Relaxed crystal structures

K2Cd3PbSb4 (Cm), relaxed in r2SCAN:
{"group": "Cm", "cell": {"a": 19.19, "b": 4.769, "c": 8.185, "beta": 114.34}, "sites": [["K", "2a", 0, 0, 0], ["K", "2a", 0.4863, 0, 0.5054], ["Cd", "2a", 0.1677, 0, 0.8307], ["Cd", "2a", 0.2809, 0, 0.6111], ["Cd", "2a", 0.6661, 0, 0.3574], ["Pb", "2a", 0.8057, 0, 0.1556], ["Sb", "2a", 0.1131, 0, 0.4557], ["Sb", "2a", 0.3552, 0, 0.0084], ["Sb", "2a", 0.6364, 0, 0.9807], ["Sb", "2a", 0.8515, 0, 0.5501]]}

CaCdPb (P-62m), relaxed in r2SCAN:
{"group": "P-62m", "cell": {"a": 7.792, "c": 4.749}, "sites": [["Ca", "3f", 0.5741, 0, 0], ["Cd", "3g", 0.2506, 0, 0.5], ["Pb", "1a", 0, 0, 0], ["Pb", "2d", "1/3", "2/3", 0.5]]}

Ti6CdPb (Amm2), relaxed in r2SCAN:
{"group": "Amm2", "cell": {"a": 4.83, "b": 6.038, "c": 10.184}, "sites": [["Ti", "2a", 0, 0, 0], ["Ti", "2b", 0.5, 0, 0.298], ["Ti", "4d", 0, 0.2485, 0.2326], ["Ti", "4e", 0.5, 0.2472, 0.5643], ["Cd", "2a", 0, 0, 0.4807], ["Pb", "2b", 0.5, 0, 0.8182]]}

Zr6CdPb (P-6m2), relaxed in r2SCAN:
{"group": "P-6m2", "cell": {"a": 6.321, "c": 5.218}, "sites": [["Cd", "1a", 0, 0, 0], ["Pb", "1d", "1/3", "2/3", 0.5], ["Zr", "3j", 0.4982, 0.5018, 0], ["Zr", "3k", 0.8338, 0.1662, 0.5]]}

Sr6CdPb2 (P-62m), relaxed in r2SCAN:
{"group": "P-62m", "cell": {"a": 9.014, "c": 5.11}, "sites": [["Sr", "3f", 0.2595, 0, 0], ["Sr", "3g", 0.5829, 0, 0.5], ["Cd", "1b", 0, 0, 0.5], ["Pb", "2c", "1/3", "2/3", 0]]}

La4CdPb (P-6m2), relaxed in r2SCAN:
{"group": "P-6m2", "cell": {"a": 5.71, "c": 7.049}, "sites": [["La", "2g", 0, 0, 0.2725], ["Cd", "1c", "1/3", "2/3", 0], ["La", "1e", "2/3", "1/3", 0], ["La", "1d", "1/3", "2/3", 0.5], ["Pb", "1f", "2/3", "1/3", 0.5]]}

CaLaCdPb (F-43m), relaxed in r2SCAN:
{"group": "F-43m", "cell": {"a": 7.835}, "sites": [["Pb", "4a", 0, 0, 0], ["Cd", "4b", 0.5, 0.5, 0.5], ["Ca", "4c", 0.25, 0.25, 0.25], ["La", "4d", 0.75, 0.75, 0.75]]}

La3Rh3CdPb2 (Amm2), relaxed in r2SCAN:
{"group": "Amm2", "cell": {"a": 4.146, "b": 13.263, "c": 7.78}, "sites": [["La", "2a", 0, 0, 0.587], ["La", "4d", 0, 0.295, 0.7019], ["Cd", "2b", 0.5, 0, 0.2482], ["Pb", "4e", 0.5, 0.1266, 0.8759], ["Rh", "2a", 0, 0, -0.0115], ["Rh", "4e", 0.5, 0.3338, 0.0059]]}

Rh3CdInPb (P3m1), relaxed in r2SCAN:
{"group": "P3m1", "cell": {"a": 4.577, "c": 5.609}, "sites": [["Cd", "1a", 0, 0, 0], ["In", "1c", "2/3", "1/3", 0.3049], ["Pb", "1b", "1/3", "2/3", 0.6681], ["Rh", "1a", 0, 0, 0.4932], ["Rh", "1c", "2/3", "1/3", 0.8086], ["Rh", "1b", "1/3", "2/3", 0.1716]]}
